Relaxed surfaces of IrNi45Te32 (Pm)

Miller indices refer to the conventional cell with roughly a = 15.1 Å, b = 7.6 Å, c = 12.2 Å, beta = 88.7°. A slab's termination, or an adsorbate's site, needn't be the most stable one. Unless it was free, the lattice is the bulk crystal's, which may come from another functional.

A (001) slab (IrNi45Te32, net moment 13.9 μB), relaxed in r2SCAN with the first 24 atoms held:
78
Lattice="7.5624 0 0 0 15.0232 0 0 0 24.0684" pbc="T T F"
Ni 0 4.663 10.746
Ni 3.781 4.662 10.738
Te 1.891 6.48 10.656
Te 5.672 6.48 10.656
Te 1.887 10.285 10.658
Te 5.676 10.285 10.658
Ni 0 12.164 10.673
Ni 3.781 12.172 10.658
Te 1.89 14.023 10.661
Te 5.673 14.023 10.661
Te 1.89 2.763 10.753
Te 5.673 2.763 10.753
Ni 1.896 10.099 13.233
Ni 5.666 10.099 13.233
Te 3.781 11.987 13.25
Ni 1.887 2.591 13.321
Ni 5.675 2.591 13.321
Te 0 4.481 13.341
Te 3.781 4.48 13.337
Te 0 12.015 13.298
Te 3.781 0.743 13.428
Te 0 0.753 13.441
Te 0 8.271 13.351
Te 3.781 8.267 13.36
Te 0 4.504 7.067
Te 3.781 4.505 7.068
Te 0 0.947 7.215
Te 3.781 0.949 7.207
Te 0 12.135 7.19
Te 3.781 12.131 7.202
Te 0 8.372 7.331
Te 3.781 8.371 7.325
Ni 1.89 2.727 7.403
Ni 5.672 2.727 7.403
Ni 3.781 6.4 8.848
Ni 1.886 12.191 8.841
Ni 5.676 12.191 8.841
Ni 1.891 4.641 8.912
Ni 5.671 4.641 8.912
Ni 0 6.397 8.851
Ni 0 10.298 8.91
Ni 3.781 10.291 8.915
Ni 0 14.041 8.858
Ni 3.781 14.047 8.854
Ni 1.892 0.871 9.037
Ni 5.67 0.871 9.037
Ni 1.893 8.352 8.967
Ni 5.67 8.352 8.967
Ni 0 2.764 9.069
Ni 3.781 2.761 9.068
Ni 1.89 12.007 14.933
Ni 5.673 12.007 14.933
Ni 1.892 4.505 14.989
Ni 5.67 4.505 14.989
Ni 0 6.438 15.019
Ni 3.781 6.438 15.024
Ni 0 13.908 15.045
Ni 3.781 13.899 15.003
Ni 0 10.103 15.084
Ni 3.781 10.086 15.072
Ni 1.893 0.77 15.25
Ni 5.669 0.77 15.25
Ni 0 2.575 15.178
Ni 3.781 2.566 15.173
Ni 1.882 8.323 15.197
Ni 5.681 8.323 15.197
Ni 3.781 4.545 16.636
Ni 0 4.553 16.632
Ni 0 12.01 16.62
Ir 3.781 12.005 16.701
Te 1.891 6.344 16.811
Te 5.671 6.344 16.811
Te 1.852 13.833 16.893
Te 5.71 13.833 16.893
Te 1.889 2.758 16.965
Te 5.674 2.758 16.965
Te 1.835 10.21 17.002
Te 5.727 10.21 17.002

A (001) slab (IrNi45Te32, net moment 14.4 μB), relaxed in r2SCAN with the first 22 atoms held:
78
Lattice="7.5624 0 0 0 15.0232 0 0 0 24.0792" pbc="T T F"
Te 1.889 6.394 10.65
Te 5.673 6.394 10.65
Te 1.892 2.667 10.738
Te 5.671 2.667 10.738
Te 1.861 10.116 10.706
Te 5.701 10.116 10.706
Te 1.865 13.887 10.686
Te 5.697 13.887 10.686
Ni 0 4.554 10.751
Ni 3.781 4.551 10.752
Ni 0 11.987 10.8
Ir 3.781 11.988 10.836
Te 0 4.414 13.326
Te 3.781 4.417 13.327
Te 0 0.71 13.426
Te 3.781 0.705 13.417
Ni 1.893 2.534 13.353
Ni 5.67 2.534 13.353
Te 0 11.977 13.365
Te 3.781 11.98 13.443
Te 0 8.208 13.499
Te 3.781 8.213 13.493
Te 3.781 11.906 7.013
Te 0 4.384 7.096
Te 3.781 4.382 7.096
Te 0 11.952 7.072
Te 3.781 0.799 7.238
Te 0 8.328 7.195
Te 3.781 8.324 7.187
Te 0 0.809 7.278
Ni 1.891 2.601 7.437
Ni 5.671 2.601 7.437
Ni 1.885 10.127 7.362
Ni 5.677 10.127 7.362
Ni 0 6.353 8.827
Ni 3.781 6.354 8.825
Ni 3.781 13.814 8.804
Ni 1.892 4.573 8.907
Ni 5.67 4.573 8.907
Ni 1.902 12.073 8.875
Ni 5.66 12.073 8.875
Ni 0 13.848 8.87
Ni 1.911 0.705 9.041
Ni 5.652 0.705 9.041
Ni 1.888 8.219 8.965
Ni 5.675 8.219 8.965
Ni 3.781 10.146 8.989
Ni 0 10.198 8.994
Ni 3.781 2.638 9.079
Ni 0 2.651 9.084
Ni 1.89 4.419 15.018
Ni 5.673 4.419 15.018
Ni 1.87 11.996 14.975
Ni 5.692 11.996 14.975
Ni 0 6.306 15.063
Ni 3.781 6.31 15.058
Ni 0 10.092 15.075
Ni 3.781 10.073 15.095
Ni 0 13.896 15.064
Ni 3.781 13.917 15.083
Ni 0 2.528 15.181
Ni 3.781 2.524 15.176
Ni 1.89 8.206 15.201
Ni 5.672 8.206 15.201
Ni 1.889 0.734 15.265
Ni 5.673 0.734 15.265
Ni 0 11.992 16.631
Ni 3.781 11.993 16.617
Ni 0 4.454 16.69
Ni 3.781 4.454 16.684
Te 1.891 6.238 16.878
Te 5.671 6.238 16.878
Te 1.889 10.197 16.902
Te 5.673 10.197 16.902
Te 1.889 13.782 16.896
Te 5.673 13.782 16.896
Te 1.892 2.672 17.001
Te 5.671 2.672 17.001
